Relaxed crystal structures

CdGe2O5 (P-1), relaxed in r2SCAN+rVV10:
{"group": "P-1", "cell": {"a": 5.311, "b": 5.532, "c": 6.886, "alpha": 105.44, "beta": 101.37, "gamma": 107.39}, "sites": [["Cd", "2i", 0.3423, 0.6907, 0.2285], ["Ge", "1a", 0, 0, 0], ["Ge", "1b", 0, 0, 0.5], ["Ge", "2i", 0.3126, 0.6796, 0.747], ["O", "2i", 0.0582, 0.6743, 0.8767], ["O", "2i", 0.0851, 0.9425, 0.2499], ["O", "2i", 0.2784, 0.3551, 0.5977], ["O", "2i", 0.2914, 0.874, 0.5863], ["O", "2i", 0.3813, 0.2186, 0.0469]]}

GeAsSe (Pnna), relaxed in r2SCAN+rVV10:
{"group": "Pnna", "cell": {"a": 5.085, "b": 10.188, "c": 11.907}, "sites": [["Ge", "4c", 0.25, 0, 0.2343], ["Ge", "4d", 0.7052, 0.25, 0.25], ["As", "8e", 0.0785, 0.5855, 0.8688], ["Se", "8e", 0.0716, 0.6566, 0.39]]}

Ge2SeS (Pmc21), relaxed in r2SCAN+rVV10:
{"group": "Pmc2_1", "cell": {"a": 3.703, "b": 4.499, "c": 10.748}, "sites": [["Ge", "2a", 0, 0.1086, 0], ["Ge", "2b", 0.5, 0.3558, 0.2485], ["Se", "2a", 0, 0.2617, 0.7685], ["S", "2b", 0.5, 0.2392, 0.4682]]}
